Relaxed structures from a DFT study of an N vacancy near the interface of pseudomorphic Al0.25Ga0.75N on GaN(0001)

They can include metastable forms and reference structures, such as a clean host or a free molecule. Learned potentials proposed many of the starting structures, and made any amorphous part.

A periodic cell (Al20Ga140N159, charge +1), relaxed in r2SCAN:
319
Lattice="12.7344 0 0 0 11.0283 0 0 0 25.7721" pbc="T T T"
N 3.192 1.838 0.666
N 6.365 1.839 0.709
N 9.539 1.839 0.666
N 12.732 1.841 0.71
N 1.592 4.594 0.71
N 4.79 4.614 0.708
N 7.94 4.614 0.708
N 11.138 4.595 0.71
N 3.205 7.357 0.708
N 9.525 7.356 0.708
N 12.732 7.353 0.666
N 1.594 10.109 0.709
N 4.782 10.085 0.708
N 7.947 10.085 0.708
N 11.135 10.109 0.709
Ga 1.595 0.925 1.339
Ga 4.774 0.919 1.342
Ga 7.957 0.92 1.342
Ga 11.135 0.925 1.339
Ga 3.182 3.673 1.341
Ga 9.549 3.673 1.341
Ga 1.586 6.431 1.341
Ga 11.145 6.432 1.341
Ga 12.732 9.188 1.339
Ga 6.365 3.671 1.355
Ga 12.732 3.676 1.35
Ga 4.787 6.442 1.351
Ga 7.944 6.441 1.351
Ga 3.176 9.193 1.355
Ga 6.365 9.171 1.351
Ga 9.553 9.193 1.355
N 1.593 0.922 3.29
N 4.774 0.915 3.29
N 7.958 0.915 3.29
N 11.139 0.922 3.29
N 3.186 3.676 3.29
N 6.366 3.673 3.298
N 9.546 3.676 3.29
N 12.733 3.678 3.298
N 1.592 6.435 3.29
N 4.784 6.438 3.289
N 7.947 6.438 3.289
N 11.14 6.435 3.29
N 3.181 9.19 3.298
N 6.366 9.177 3.29
N 9.55 9.19 3.298
N 12.733 9.189 3.291
Ga 3.182 1.837 3.938
Ga 6.366 1.833 3.938
Ga 9.55 1.837 3.938
Ga 12.733 1.838 3.934
Ga 1.591 4.595 3.935
Ga 4.775 4.589 3.937
Ga 7.957 4.589 3.937
Ga 11.141 4.595 3.935
Ga -0.001 7.354 3.937
Ga 3.178 7.356 3.937
Ga 9.554 7.356 3.937
Ga 1.587 10.113 3.936
Ga 4.769 10.109 3.938
Ga 7.963 10.109 3.938
Ga 11.145 10.112 3.936
Ga 6.366 7.351 3.959
N -0.001 1.837 5.885
N 3.184 1.838 5.886
N 6.366 1.837 5.886
N 9.549 1.838 5.886
N 1.592 4.595 5.885
N 4.775 4.597 5.884
N 7.958 4.597 5.884
N 11.141 4.595 5.885
N -0.001 7.352 5.886
N 3.185 7.351 5.884
N 6.366 7.352 5.896
N 9.548 7.351 5.884
N 1.591 10.109 5.886
N 4.777 10.107 5.885
N 7.956 10.107 5.885
N 11.141 10.109 5.886
Ga 1.59 0.919 6.528
Ga 4.774 0.918 6.529
Ga 7.958 0.918 6.529
Ga 11.142 0.919 6.528
Ga -0.001 3.675 6.528
Ga 3.182 3.676 6.528
Ga 6.366 3.676 6.53
Ga 9.55 3.676 6.529
Ga 1.59 6.432 6.528
Ga 4.772 6.431 6.534
Ga 7.96 6.431 6.534
Ga 11.142 6.432 6.528
Ga -0.001 9.19 6.528
Ga 3.182 9.19 6.529
Ga 6.366 9.192 6.535
Ga 9.55 9.19 6.529
N 1.591 0.918 8.478
N 4.775 0.918 8.479
N 7.958 0.918 8.479
N 11.142 0.918 8.478
N -0.001 3.676 8.48
N 3.183 3.676 8.478
N 6.366 3.676 8.481
N 9.549 3.676 8.478
N 1.591 6.433 8.478
N 4.774 6.432 8.482
N 7.958 6.432 8.481
N 11.141 6.433 8.478
N -0.001 9.19 8.478
N 3.183 9.189 8.481
N 6.366 9.19 8.482
N 9.549 9.189 8.481
Ga -0.001 1.836 9.12
Ga 3.183 1.837 9.118
Ga 6.366 1.836 9.121
Ga 9.55 1.837 9.118
Ga 1.592 4.595 9.12
Ga 4.773 4.594 9.122
Ga 7.959 4.594 9.122
Ga 11.141 4.595 9.12
Ga -0.001 7.352 9.118
Ga 3.182 7.351 9.122
Ga 6.366 7.351 9.121
Ga 9.551 7.351 9.122
Ga 1.59 10.11 9.12
Ga 4.775 10.11 9.122
Ga 7.958 10.11 9.122
Ga 11.143 10.11 9.12
N -0.001 1.835 11.073
N 3.183 1.838 11.068
N 6.366 1.835 11.074
N 9.55 1.838 11.068
N 1.593 4.596 11.073
N 4.772 4.596 11.075
N 7.96 4.596 11.075
N 11.139 4.596 11.073
N 3.183 7.349 11.075
N 9.55 7.349 11.075
N -0.001 7.351 11.068
N 6.366 7.352 11.07
N 1.589 10.11 11.073
N 4.777 10.11 11.075
N 7.956 10.11 11.075
N 11.143 10.11 11.073
Ga 1.592 0.919 11.713
Ga 4.772 0.919 11.714
Ga 7.959 0.92 11.714
Ga 11.14 0.919 11.713
Ga 3.182 3.674 11.714
Ga 6.366 3.675 11.704
Ga 9.55 3.674 11.714
Ga 12.733 3.676 11.702
Ga 1.589 6.433 11.714
Ga 4.776 6.434 11.715
Ga 7.956 6.433 11.715
Ga 11.143 6.433 11.714
Ga 3.182 9.19 11.704
Ga 6.366 9.188 11.715
Ga 9.55 9.19 11.704
Ga 12.733 9.188 11.713
N 12.732 3.676 13.649
N 1.621 0.937 13.672
N 4.743 0.936 13.674
N 7.988 0.937 13.674
N 11.11 0.937 13.672
N 3.182 3.64 13.673
N 9.549 3.64 13.673
N 6.365 3.676 13.651
N 1.559 6.451 13.673
N 4.805 6.451 13.674
N 7.926 6.451 13.674
N 11.172 6.451 13.673
N 3.182 9.19 13.65
N 6.365 9.154 13.674
N 9.549 9.19 13.65
N 12.732 9.154 13.672
Al 3.182 1.838 14.275
Ga 6.366 1.838 14.288
Al 9.549 1.838 14.275
Ga 12.733 1.838 14.287
Ga 1.59 4.595 14.288
Ga 4.774 4.595 14.289
Ga 7.957 4.595 14.289
Ga 11.141 4.595 14.288
Ga 3.182 7.352 14.289
Al 6.366 7.352 14.277
Ga 9.549 7.352 14.289
Al 12.733 7.352 14.275
Ga 1.59 10.109 14.288
Ga 4.773 10.109 14.289
Ga 7.957 10.109 14.289
Ga 11.141 10.109 14.288
N 3.182 1.838 16.171
N 9.549 1.838 16.171
N 6.365 1.874 16.247
N 12.732 1.874 16.245
N 1.559 4.577 16.246
N 4.804 4.578 16.248
N 7.926 4.577 16.248
N 11.172 4.577 16.246
N 3.182 7.388 16.248
N 6.365 7.352 16.174
N 9.549 7.388 16.248
N 12.732 7.352 16.171
N 1.621 10.091 16.246
N 4.743 10.091 16.248
N 7.987 10.091 16.248
N 11.11 10.091 16.246
Ga 1.595 0.923 16.846
Ga 4.767 0.923 16.846
Ga 7.963 0.923 16.846
Ga 11.135 0.922 16.846
Ga 3.181 3.669 16.846
Al 6.365 3.676 16.843
Ga 9.55 3.669 16.846
Al 12.732 3.676 16.843
Ga 1.583 6.436 16.846
Ga 4.779 6.437 16.848
Ga 7.951 6.437 16.848
Ga 11.147 6.436 16.846
Al 3.181 9.19 16.842
Ga 6.365 9.183 16.848
Al 9.549 9.19 16.842
Ga 12.732 9.183 16.846
N 6.365 3.675 18.738
N 12.732 3.676 18.737
N 3.18 9.191 18.738
N 9.549 9.191 18.738
N 1.622 0.939 18.806
N 4.74 0.939 18.807
N 7.99 0.939 18.807
N 11.108 0.938 18.806
N 3.18 3.638 18.807
N 9.549 3.638 18.807
N 1.556 6.452 18.807
N 4.806 6.452 18.812
N 7.923 6.452 18.812
N 11.174 6.452 18.807
N 6.365 9.152 18.812
N 12.732 9.152 18.806
Al 3.18 1.838 19.405
Ga 6.365 1.843 19.405
Al 9.55 1.838 19.405
Ga 12.732 1.845 19.406
Ga 1.583 4.592 19.406
Ga 4.777 4.589 19.402
Ga 7.953 4.589 19.402
Ga 11.147 4.592 19.406
Ga 3.178 7.359 19.402
Al 6.365 7.352 19.407
Ga 9.552 7.359 19.402
Al 12.732 7.353 19.405
Ga 1.593 10.107 19.405
Ga 4.765 10.108 19.402
Ga 7.965 10.108 19.402
Ga 11.136 10.107 19.405
N 3.181 1.838 21.299
N 9.549 1.838 21.299
N 6.365 7.352 21.312
N 12.732 7.353 21.299
N 6.365 1.875 21.369
N 12.732 1.877 21.368
N 1.557 4.577 21.369
N 4.805 4.574 21.369
N 7.925 4.573 21.369
N 11.173 4.577 21.369
N 3.179 7.391 21.369
N 9.551 7.391 21.369
N 1.622 10.091 21.368
N 4.738 10.092 21.368
N 7.991 10.092 21.369
N 11.108 10.091 21.368
Ga 4.766 6.429 21.943
Ga 7.964 6.429 21.943
Ga 6.365 9.198 21.943
Ga 1.594 0.923 21.967
Ga 4.765 0.926 21.966
Ga 7.965 0.926 21.966
Ga 11.136 0.923 21.967
Ga 3.177 3.666 21.967
Al 6.365 3.674 21.967
Ga 9.552 3.666 21.967
Al 12.732 3.676 21.969
Ga 1.579 6.436 21.967
Ga 11.151 6.436 21.967
Al 3.178 9.192 21.967
Al 9.552 9.192 21.967
Ga 12.732 9.184 21.967
N 1.625 0.941 23.928
N 4.739 0.936 23.929
N 7.991 0.936 23.929
N 11.105 0.941 23.928
N 3.184 3.637 23.93
N 9.546 3.637 23.93
N 6.365 3.675 23.864
N 12.732 3.678 23.865
N 1.556 6.454 23.93
N 4.804 6.451 23.933
N 7.926 6.451 23.933
N 11.174 6.454 23.93
N 3.181 9.19 23.863
N 6.365 9.154 23.932
N 9.548 9.19 23.864
N 12.732 9.15 23.928
Al 6.365 7.352 24.361
Al 3.181 1.837 24.537
Ga 6.365 1.838 24.527
Al 9.549 1.838 24.537
Ga 12.732 1.843 24.528
Ga 1.585 4.592 24.528
Ga 4.778 4.582 24.527
Ga 7.952 4.582 24.526
Ga 11.145 4.592 24.528
Ga 3.172 7.363 24.526
Ga 9.558 7.363 24.526
Al 12.732 7.354 24.538
Ga 1.59 10.111 24.527
Ga 4.759 10.111 24.526
Ga 7.971 10.111 24.526
Ga 11.14 10.111 24.527

A periodic cell (Al20Ga140N159, charge +3), relaxed in HSE06:
319
Lattice="12.7344 0 0 0 11.0283 0 0 0 25.7721" pbc="T T T"
N 3.168 1.831 0.647
N 9.564 1.831 0.647
N -0.001 7.369 0.646
N -0.001 1.839 0.699
N 6.366 1.843 0.703
N 1.588 4.6 0.7
N 4.779 4.581 0.69
N 7.953 4.58 0.69
N 11.144 4.6 0.7
N 3.179 7.366 0.689
N 9.553 7.366 0.689
N 1.597 10.103 0.7
N 4.761 10.111 0.69
N 7.971 10.111 0.69
N 11.135 10.103 0.7
Ga 1.58 0.912 1.334
Ga 11.152 0.912 1.334
Ga 4.743 0.973 1.335
Ga 7.989 0.973 1.335
Ga 3.137 3.627 1.334
Ga 9.594 3.627 1.334
Ga 12.733 3.667 1.346
Ga 1.533 6.433 1.333
Ga 11.199 6.433 1.333
Ga -0.001 9.197 1.336
Ga 6.366 3.667 1.367
Ga 3.166 9.2 1.366
Ga 9.566 9.2 1.366
Ga 4.433 6.236 1.47
Ga 8.299 6.235 1.47
Ga 6.366 9.584 1.471
N 1.592 0.921 3.284
N 4.772 0.916 3.282
N 7.96 0.916 3.282
N 11.14 0.921 3.284
N 3.185 3.676 3.28
N 6.366 3.673 3.301
N 9.546 3.676 3.28
N 12.733 3.679 3.291
N 1.592 6.437 3.28
N 4.769 6.429 3.299
N 7.963 6.429 3.299
N 11.14 6.437 3.28
N 3.181 9.191 3.301
N 6.366 9.196 3.3
N 9.55 9.191 3.301
N 12.733 9.188 3.285
Ga -0.001 1.84 3.941
Ga 1.586 4.595 3.944
Ga 11.146 4.595 3.944
Ga -0.001 7.359 3.95
Ga 6.366 7.352 3.941
Ga 1.578 10.118 3.946
Ga 11.154 10.118 3.946
Ga 3.173 1.836 3.95
Ga 6.366 1.826 3.95
Ga 9.559 1.836 3.95
Ga 4.774 4.558 3.977
Ga 7.957 4.558 3.977
Ga 3.151 7.373 3.977
Ga 9.581 7.373 3.977
Ga 4.74 10.124 3.977
Ga 7.992 10.124 3.977
N -0.001 1.839 5.884
N 3.184 1.839 5.888
N 6.366 1.837 5.888
N 9.548 1.839 5.888
N 1.592 4.597 5.884
N 4.775 4.594 5.898
N 7.957 4.594 5.898
N 11.14 4.597 5.884
N -0.001 7.352 5.888
N 3.182 7.353 5.898
N 6.366 7.352 5.868
N 9.55 7.353 5.898
N 1.591 10.11 5.887
N 4.774 10.11 5.899
N 7.959 10.11 5.899
N 11.142 10.11 5.887
Ga 1.588 0.92 6.541
Ga 11.144 0.92 6.541
Ga 3.175 3.674 6.548
Ga 9.556 3.674 6.548
Ga 12.733 3.675 6.539
Ga 1.586 6.429 6.548
Ga 4.774 6.434 6.547
Ga 7.958 6.434 6.547
Ga 11.146 6.429 6.548
Ga -0.001 9.191 6.543
Ga 6.366 9.19 6.548
Ga 4.773 0.924 6.55
Ga 7.959 0.924 6.55
Ga 6.366 3.671 6.556
Ga 3.175 9.194 6.555
Ga 9.556 9.194 6.555
N 1.591 0.919 8.483
N 4.775 0.919 8.488
N 7.957 0.919 8.488
N 11.141 0.919 8.483
N 3.182 3.677 8.486
N 6.366 3.676 8.492
N 9.549 3.677 8.486
N 12.733 3.677 8.484
N 1.591 6.433 8.486
N 4.776 6.434 8.484
N 7.955 6.434 8.484
N 11.141 6.433 8.486
N 3.182 9.191 8.492
N 6.366 9.188 8.484
N 9.549 9.191 8.492
N 12.733 9.191 8.485
Ga -0.001 1.838 9.13
Ga 3.181 1.838 9.133
Ga 6.366 1.836 9.14
Ga 9.551 1.838 9.133
Ga 1.59 4.596 9.134
Ga 4.772 4.596 9.136
Ga 7.96 4.596 9.136
Ga 11.141 4.596 9.134
Ga -0.001 7.353 9.132
Ga 3.182 7.351 9.136
Ga 6.366 7.352 9.137
Ga 9.55 7.351 9.136
Ga 1.588 10.112 9.135
Ga 4.776 10.11 9.137
Ga 7.956 10.11 9.137
Ga 11.144 10.112 9.135
N -0.001 1.836 11.078
N 3.183 1.839 11.077
N 6.366 1.836 11.086
N 9.549 1.839 11.077
N 1.594 4.597 11.081
N 4.772 4.598 11.083
N 7.96 4.598 11.083
N 11.139 4.597 11.081
N 3.184 7.35 11.083
N 9.548 7.35 11.083
N -0.001 7.352 11.076
N 6.366 7.353 11.079
N 1.589 10.111 11.082
N 4.778 10.11 11.083
N 7.954 10.11 11.083
N 11.143 10.111 11.082
Ga 1.592 0.921 11.721
Ga 4.772 0.92 11.725
Ga 7.96 0.92 11.725
Ga 11.14 0.921 11.721
Ga 3.183 3.675 11.723
Ga 6.366 3.678 11.715
Ga 9.549 3.675 11.723
Ga 12.733 3.676 11.709
Ga 1.589 6.435 11.723
Ga 4.776 6.435 11.727
Ga 7.955 6.435 11.727
Ga 11.143 6.435 11.723
Ga -0.001 9.188 11.721
Ga 3.183 9.19 11.714
Ga 6.366 9.188 11.727
Ga 9.549 9.19 11.714
N 1.621 0.937 13.677
N 4.744 0.934 13.682
N 7.987 0.935 13.682
N 11.111 0.937 13.677
N 3.184 3.643 13.681
N 9.547 3.643 13.681
N 6.366 3.679 13.661
N 12.733 3.676 13.653
N 1.562 6.452 13.681
N 4.806 6.452 13.685
N 7.926 6.452 13.685
N 11.17 6.452 13.681
N 3.184 9.19 13.66
N 6.366 9.154 13.686
N 9.547 9.19 13.66
N 12.733 9.156 13.678
Ga -0.001 1.84 14.288
Al 3.182 1.838 14.276
Ga 6.366 1.84 14.289
Al 9.55 1.838 14.276
Ga 1.588 4.594 14.288
Ga 4.775 4.597 14.296
Ga 7.957 4.597 14.296
Ga 11.144 4.594 14.288
Al -0.001 7.353 14.275
Ga 3.184 7.353 14.296
Al 6.366 7.352 14.287
Ga 9.548 7.353 14.296
Ga 1.591 10.11 14.288
Ga 4.774 10.107 14.296
Ga 7.957 10.108 14.296
Ga 11.14 10.109 14.288
N 3.182 1.838 16.172
N 9.55 1.838 16.172
N -0.001 1.873 16.247
N 6.366 1.874 16.248
N 1.559 4.577 16.247
N 11.173 4.577 16.247
N -0.001 7.353 16.172
N 6.366 7.353 16.191
N 1.62 10.092 16.247
N 11.111 10.092 16.247
N 4.804 4.583 16.261
N 7.928 4.583 16.261
N 3.186 7.385 16.26
N 9.546 7.385 16.26
N 4.748 10.09 16.261
N 7.984 10.09 16.261
Ga 1.596 0.923 16.838
Ga 4.767 0.927 16.836
Ga 7.965 0.927 16.836
Ga 11.136 0.923 16.838
Ga 3.178 3.667 16.836
Al 6.366 3.675 16.835
Ga 9.554 3.667 16.836
Al 12.733 3.675 16.836
Ga 1.58 6.435 16.835
Ga 11.151 6.435 16.835
Al 3.179 9.192 16.835
Al 9.553 9.192 16.835
Ga 12.733 9.183 16.837
Ga 4.785 6.44 16.858
Ga 7.947 6.44 16.858
Ga 6.366 9.178 16.858
N 6.366 3.671 18.735
N 12.733 3.676 18.735
N 3.176 9.194 18.734
N 9.555 9.194 18.734
N 1.621 0.938 18.803
N 4.74 0.943 18.803
N 7.992 0.943 18.803
N 11.111 0.938 18.803
N 3.176 3.637 18.802
N 9.555 3.637 18.802
N 1.554 6.449 18.801
N 11.178 6.449 18.801
N 4.814 6.456 18.849
N 7.918 6.456 18.849
N 6.366 9.145 18.849
N 12.733 9.152 18.803
Ga -0.001 1.846 19.391
Al 3.176 1.838 19.39
Ga 6.366 1.841 19.39
Al 9.556 1.838 19.39
Ga 1.58 4.591 19.39
Ga 4.776 4.573 19.377
Ga 7.956 4.573 19.377
Ga 11.151 4.591 19.39
Al -0.001 7.354 19.389
Ga 3.164 7.367 19.376
Al 6.366 7.353 19.447
Ga 9.568 7.367 19.376
Ga 1.59 10.11 19.39
Ga 4.752 10.117 19.377
Ga 7.98 10.117 19.377
Ga 11.142 10.11 19.39
N 3.173 1.836 21.291
N 9.559 1.836 21.291
N -0.001 7.357 21.29
N 3.155 7.399 21.35
N 9.577 7.399 21.35
N -0.001 1.877 21.361
N 6.366 1.871 21.364
N 4.798 4.547 21.351
N 7.933 4.547 21.351
N 1.556 4.578 21.362
N 11.176 4.579 21.362
N 1.619 10.092 21.361
N 4.72 10.111 21.351
N 8.012 10.111 21.351
N 11.113 10.092 21.361
N 6.366 7.352 21.468
Ga 1.589 0.921 21.949
Ga 4.756 0.942 21.948
Ga 7.976 0.943 21.948
Ga 11.143 0.921 21.949
Ga 3.163 3.654 21.948
Al 6.366 3.666 21.949
Ga 9.569 3.654 21.948
Ga 1.564 6.434 21.948
Ga 4.682 6.38 21.878
Ga 8.05 6.38 21.878
Ga 11.168 6.434 21.948
Al 3.169 9.198 21.949
Al 9.563 9.198 21.949
Ga 12.733 9.186 21.949
Ga 6.366 9.297 21.878
Al 12.733 3.673 21.953
Al 6.366 7.352 23.759
N 1.623 0.936 23.917
N 4.739 0.941 23.921
N 7.992 0.941 23.921
N 11.109 0.936 23.917
N 3.181 3.637 23.92
N 9.551 3.637 23.92
N 6.366 3.679 23.858
N 12.733 3.676 23.857
N 4.781 6.437 23.89
N 7.951 6.437 23.89
N 1.556 6.454 23.919
N 11.176 6.455 23.919
N 3.184 9.19 23.857
N 6.366 9.183 23.89
N 9.547 9.19 23.857
N 12.733 9.153 23.918
Ga -0.001 1.842 24.511
Al 3.173 1.835 24.511
Ga 6.366 1.84 24.507
Al 9.559 1.835 24.511
Ga 1.581 4.593 24.506
Ga 4.775 4.583 24.489
Ga 7.957 4.583 24.489
Ga 11.15 4.593 24.506
Al -0.001 7.359 24.511
Ga 3.174 7.362 24.489
Ga 9.558 7.362 24.489
Ga 1.589 10.111 24.51
Ga 4.761 10.111 24.489
Ga 7.971 10.111 24.489
Ga 11.143 10.111 24.511

A periodic cell (Al20Ga140N159, charge +2, net moment 1 μB), relaxed in HSE06:
319
Lattice="12.7344 0 0 0 11.0283 0 0 0 25.7721" pbc="T T T"
N -0.001 1.84 0.703
N 3.181 1.835 0.656
N 6.366 1.842 0.705
N 9.551 1.836 0.657
N 1.59 4.597 0.704
N 4.784 4.595 0.698
N 7.948 4.595 0.698
N 11.142 4.597 0.704
N -0.001 7.359 0.657
N 3.189 7.362 0.697
N 9.543 7.362 0.697
N 1.596 10.106 0.704
N 4.77 10.1 0.698
N 7.962 10.101 0.698
N 11.136 10.106 0.704
Ga 1.588 0.919 1.335
Ga 4.76 0.946 1.339
Ga 7.972 0.947 1.339
Ga 11.144 0.919 1.335
Ga 3.159 3.652 1.338
Ga 9.572 3.652 1.338
Ga 12.733 3.671 1.347
Ga 1.56 6.43 1.337
Ga 11.171 6.431 1.338
Ga 12.733 9.191 1.336
Ga 6.366 3.669 1.36
Ga 4.616 6.343 1.411
Ga 8.115 6.343 1.41
Ga 3.171 9.197 1.36
Ga 9.561 9.198 1.36
Ga 6.365 9.37 1.411
N 1.593 0.921 3.287
N 4.772 0.917 3.286
N 7.96 0.917 3.287
N 11.139 0.922 3.287
N 3.185 3.675 3.285
N 6.366 3.674 3.299
N 9.547 3.676 3.286
N 12.733 3.679 3.294
N 1.591 6.436 3.285
N 4.774 6.433 3.301
N 7.957 6.433 3.301
N 11.141 6.436 3.285
N -0.001 9.188 3.287
N 3.182 9.191 3.299
N 6.366 9.19 3.301
N 9.55 9.191 3.299
Ga -0.001 1.839 3.937
Ga 3.177 1.836 3.943
Ga 6.366 1.83 3.944
Ga 9.555 1.837 3.944
Ga 1.589 4.595 3.94
Ga 11.144 4.595 3.94
Ga -0.001 7.356 3.943
Ga 6.366 7.352 3.949
Ga 1.583 10.115 3.94
Ga 11.149 10.116 3.94
Ga 4.774 4.572 3.958
Ga 7.958 4.573 3.958
Ga 3.162 7.364 3.958
Ga 9.569 7.364 3.958
Ga 4.754 10.119 3.958
Ga 7.979 10.119 3.958
N -0.001 1.838 5.884
N 3.184 1.839 5.887
N 6.366 1.837 5.887
N 9.549 1.839 5.887
N 1.592 4.596 5.885
N 4.775 4.595 5.892
N 7.958 4.595 5.892
N 11.141 4.596 5.885
N -0.001 7.352 5.887
N 3.183 7.353 5.892
N 6.366 7.352 5.882
N 9.55 7.353 5.892
N 1.591 10.11 5.886
N 4.775 10.109 5.892
N 7.958 10.11 5.892
N 11.142 10.11 5.886
Ga 1.589 0.92 6.534
Ga 4.774 0.922 6.54
Ga 7.959 0.922 6.54
Ga 11.143 0.92 6.534
Ga -0.001 3.675 6.533
Ga 3.178 3.675 6.538
Ga 6.366 3.673 6.543
Ga 9.554 3.675 6.538
Ga 1.588 6.431 6.538
Ga 4.773 6.433 6.54
Ga 7.959 6.433 6.54
Ga 11.144 6.431 6.538
Ga -0.001 9.191 6.535
Ga 3.178 9.193 6.542
Ga 6.366 9.191 6.541
Ga 9.554 9.193 6.542
N 1.591 0.919 8.48
N 4.775 0.919 8.483
N 7.957 0.919 8.484
N 11.141 0.919 8.48
N 3.182 3.677 8.482
N 6.366 3.676 8.487
N 9.549 3.677 8.482
N 12.733 3.677 8.482
N 1.591 6.433 8.482
N 4.775 6.434 8.483
N 7.957 6.434 8.482
N 11.141 6.433 8.482
N 3.182 9.191 8.487
N 6.366 9.19 8.483
N 9.549 9.191 8.487
N 12.733 9.191 8.481
Ga -0.001 1.837 9.125
Ga 3.181 1.838 9.125
Ga 6.366 1.836 9.13
Ga 9.55 1.838 9.125
Ga 1.591 4.596 9.127
Ga 4.772 4.596 9.129
Ga 7.96 4.596 9.129
Ga 11.141 4.596 9.127
Ga -0.001 7.353 9.125
Ga 3.182 7.351 9.129
Ga 6.366 7.352 9.128
Ga 9.55 7.351 9.129
Ga 1.588 10.111 9.127
Ga 4.775 10.11 9.129
Ga 7.957 10.11 9.129
Ga 11.144 10.111 9.127
N -0.001 1.836 11.076
N 3.183 1.839 11.072
N 6.366 1.836 11.08
N 9.549 1.839 11.073
N 1.593 4.597 11.077
N 4.772 4.597 11.079
N 7.96 4.597 11.079
N 11.139 4.597 11.077
N 3.183 7.35 11.079
N 9.549 7.35 11.079
N -0.001 7.352 11.072
N 6.366 7.353 11.075
N 1.589 10.111 11.078
N 4.777 10.111 11.079
N 7.955 10.111 11.079
N 11.143 10.111 11.077
Ga 1.592 0.921 11.717
Ga 4.772 0.92 11.719
Ga 7.96 0.92 11.719
Ga 11.14 0.921 11.717
Ga 3.182 3.674 11.718
Ga 6.366 3.677 11.708
Ga 9.55 3.674 11.718
Ga 12.733 3.676 11.705
Ga 1.588 6.435 11.718
Ga 4.776 6.435 11.72
Ga 7.956 6.435 11.72
Ga 11.143 6.435 11.718
Ga 3.182 9.191 11.708
Ga 6.366 9.188 11.72
Ga 9.55 9.191 11.707
Ga 12.733 9.188 11.717
N 1.62 0.937 13.675
N 4.744 0.936 13.678
N 7.988 0.936 13.678
N 11.111 0.937 13.675
N 3.183 3.642 13.677
N 9.549 3.642 13.677
N 6.366 3.677 13.655
N 12.733 3.676 13.651
N 1.561 6.451 13.677
N 4.805 6.451 13.679
N 7.927 6.451 13.679
N 11.171 6.451 13.677
N 3.183 9.19 13.655
N 6.366 9.155 13.679
N 9.549 9.19 13.655
N 12.733 9.156 13.675
Ga -0.001 1.84 14.288
Al 3.182 1.838 14.275
Ga 6.366 1.84 14.289
Al 9.55 1.838 14.275
Ga 1.588 4.594 14.288
Ga 4.775 4.595 14.291
Ga 7.957 4.595 14.291
Ga 11.143 4.594 14.288
Al -0.001 7.353 14.275
Ga 3.183 7.354 14.291
Al 6.366 7.353 14.28
Ga 9.549 7.354 14.291
Ga 1.591 10.109 14.288
Ga 4.773 10.108 14.291
Ga 7.959 10.108 14.291
Ga 11.14 10.109 14.288
N 3.182 1.838 16.172
N 9.55 1.838 16.172
N -0.001 1.873 16.247
N 6.366 1.873 16.248
N 1.56 4.578 16.247
N 11.172 4.578 16.247
N -0.001 7.353 16.172
N 6.366 7.353 16.18
N 1.62 10.092 16.247
N 11.111 10.092 16.247
N 4.804 4.58 16.253
N 7.928 4.58 16.253
N 3.184 7.386 16.252
N 9.549 7.386 16.252
N 4.745 10.091 16.253
N 7.987 10.092 16.253
Ga 1.597 0.923 16.842
Ga 4.766 0.925 16.84
Ga 7.965 0.925 16.84
Ga 11.135 0.923 16.842
Ga 3.18 3.668 16.84
Al 6.366 3.676 16.838
Ga 9.552 3.668 16.84
Al 12.733 3.676 16.839
Ga 1.582 6.436 16.84
Ga 4.782 6.438 16.848
Ga 7.95 6.438 16.848
Ga 11.15 6.436 16.84
Al 3.18 9.191 16.838
Ga 6.366 9.182 16.848
Al 9.551 9.191 16.838
Ga 12.733 9.183 16.841
N 6.366 3.674 18.737
N 12.733 3.676 18.736
N 3.179 9.192 18.736
N 9.552 9.192 18.736
N 1.622 0.938 18.805
N 4.741 0.941 18.805
N 7.991 0.941 18.805
N 11.11 0.938 18.805
N 3.179 3.638 18.805
N 9.552 3.638 18.805
N 1.556 6.451 18.804
N 4.808 6.453 18.822
N 7.924 6.453 18.822
N 11.176 6.451 18.804
N 6.366 9.151 18.822
N 12.733 9.153 18.805
Ga -0.001 1.846 19.398
Al 3.179 1.838 19.397
Ga 6.366 1.843 19.396
Al 9.553 1.838 19.397
Ga 1.582 4.591 19.397
Ga 4.778 4.583 19.388
Ga 7.954 4.583 19.388
Ga 11.15 4.591 19.397
Al -0.001 7.354 19.397
Ga 3.173 7.363 19.388
Al 6.366 7.352 19.412
Ga 9.559 7.363 19.388
Ga 1.593 10.108 19.397
Ga 4.76 10.111 19.388
Ga 7.972 10.112 19.388
Ga 11.139 10.108 19.397
N 3.179 1.838 21.295
N 9.553 1.838 21.295
N -0.001 7.354 21.295
N 6.366 7.352 21.348
N -0.001 1.876 21.364
N 6.366 1.874 21.366
N 1.557 4.577 21.365
N 4.803 4.565 21.361
N 7.929 4.565 21.361
N 11.175 4.578 21.365
N 3.171 7.393 21.36
N 9.561 7.393 21.36
N 1.621 10.092 21.364
N 4.733 10.099 21.36
N 7.999 10.099 21.36
N 11.111 10.092 21.364
Ga 4.741 6.415 21.905
Ga 7.991 6.414 21.905
Ga 6.366 9.229 21.905
Ga 1.593 0.923 21.957
Ga 4.762 0.933 21.954
Ga 7.97 0.933 21.954
Ga 11.139 0.923 21.957
Ga 3.172 3.662 21.955
Al 6.366 3.671 21.955
Ga 9.559 3.662 21.955
Al 12.733 3.674 21.96
Ga 1.574 6.435 21.955
Ga 11.158 6.435 21.955
Al 3.175 9.194 21.955
Al 9.557 9.194 21.955
Ga 12.733 9.184 21.956
N 1.624 0.939 23.922
N 4.74 0.939 23.924
N 7.992 0.939 23.924
N 11.107 0.939 23.922
N 3.182 3.637 23.923
N 9.549 3.637 23.924
N 6.366 3.677 23.86
N 12.733 3.677 23.861
N 4.791 6.443 23.913
N 7.941 6.443 23.913
N 1.557 6.453 23.923
N 11.175 6.454 23.923
N 3.183 9.19 23.859
N 6.366 9.171 23.913
N 9.549 9.19 23.86
N 12.733 9.152 23.922
Al 6.366 7.352 24.114
Ga -0.001 1.843 24.518
Al 3.177 1.837 24.523
Ga 6.366 1.839 24.516
Al 9.555 1.837 24.524
Ga 1.583 4.592 24.517
Ga 4.776 4.578 24.507
Ga 7.956 4.577 24.507
Ga 11.149 4.592 24.517
Al -0.001 7.356 24.523
Ga 3.168 7.365 24.506
Ga 9.564 7.365 24.507
Ga 1.589 10.111 24.517
Ga 4.756 10.114 24.507
Ga 7.976 10.114 24.507
Ga 11.143 10.111 24.517
